Tetragonal TlInSeI6 from first principles

This crystal was built from Tl2SeBr6 (I4/m; itself a constructed crystal) by replacing 50% of the Tl by In in an ordered pattern, then replacing Br by I.

We optimised the atoms and lattice with plane-wave r2SCAN in our DFT code, keeping the symmetry. We then ran G0W0@HSE06 (VASP) on the result. For comparison we relaxed it with PBEsol (our DFT code).

Computing times, on virtual CPUs of a shared AMD EPYC server
Method | k-points | One run
r2SCAN (our DFT code) | 5×5×5 | 1.9 min on 1 CPU
PBEsol (our DFT code) | 5×5×5 | 75 s on 1 CPU
SCAN (GPAW) | 5×5×5 | not given
TM (VASP) | 5×5×5 | not given
N12-SX (VASP) | 3×3×3 | not given
HSE06 (our DFT code) | 3×3×3 | 90 s on 2 CPUs
G0W0@HSE06 (VASP) | 2×2×2 | not given
evGW0@PBEsol (VASP) | 2×2×2 | not given
One run is the wall time to compute the 9-atom cell from scratch, at fixed geometry with those k-points, plus any analysis of its bands, orbitals and charges, which differs between methods.

A machine-learned potential finds that this structure, once disturbed, distorts and gains at least 14 meV per atom. The G0W0@HSE06 k-mesh misses a band edge, which was reached by a step of 0.12 eV along the r2SCAN bands. Spin-orbit coupling is left out of the properties listed below, though the crystal holds I and Tl. The formation energy's elemental references include the I2 molecule.

Property | Method and value
Band gap (eV) | r2SCAN gives 1.32, G0W0@HSE06 gives 2.15, PBEsol gives 1.07
Formation energy (eV/atom) | r2SCAN gives −0.420, PBEsol gives −0.429
Volume per atom (Å³) | r2SCAN gives 39.13, PBEsol gives 35.82
Harmonic-mean electron mass (m_e) | r2SCAN gives 0.575, PBEsol gives 0.682

In r2SCAN the gap is indirect; the valence edge is mainly I p; the conduction edge is mainly I p and Se p. The self-consistent evGW0@PBEsol in the program VASP gives a band gap of 2.03 eV.

At 0 K, r2SCAN finds a vibration that is very soft or unstable.

data_TlInSeI6
_symmetry_space_group_name_H-M 'I-4'
_symmetry_Int_Tables_number 82
_cell_length_a 7.691
_cell_length_b 7.691
_cell_length_c 11.909
_cell_angle_alpha 90
_cell_angle_beta 90
_cell_angle_gamma 90
loop_
_atom_site_label
_atom_site_fract_x
_atom_site_fract_y
_atom_site_fract_z
Se1 0 0 0
I1 0 0 0.2375
I2 0.1985 0.3096 0.0007
In1 0 0.5 0.25
Tl1 0.5 0 0.25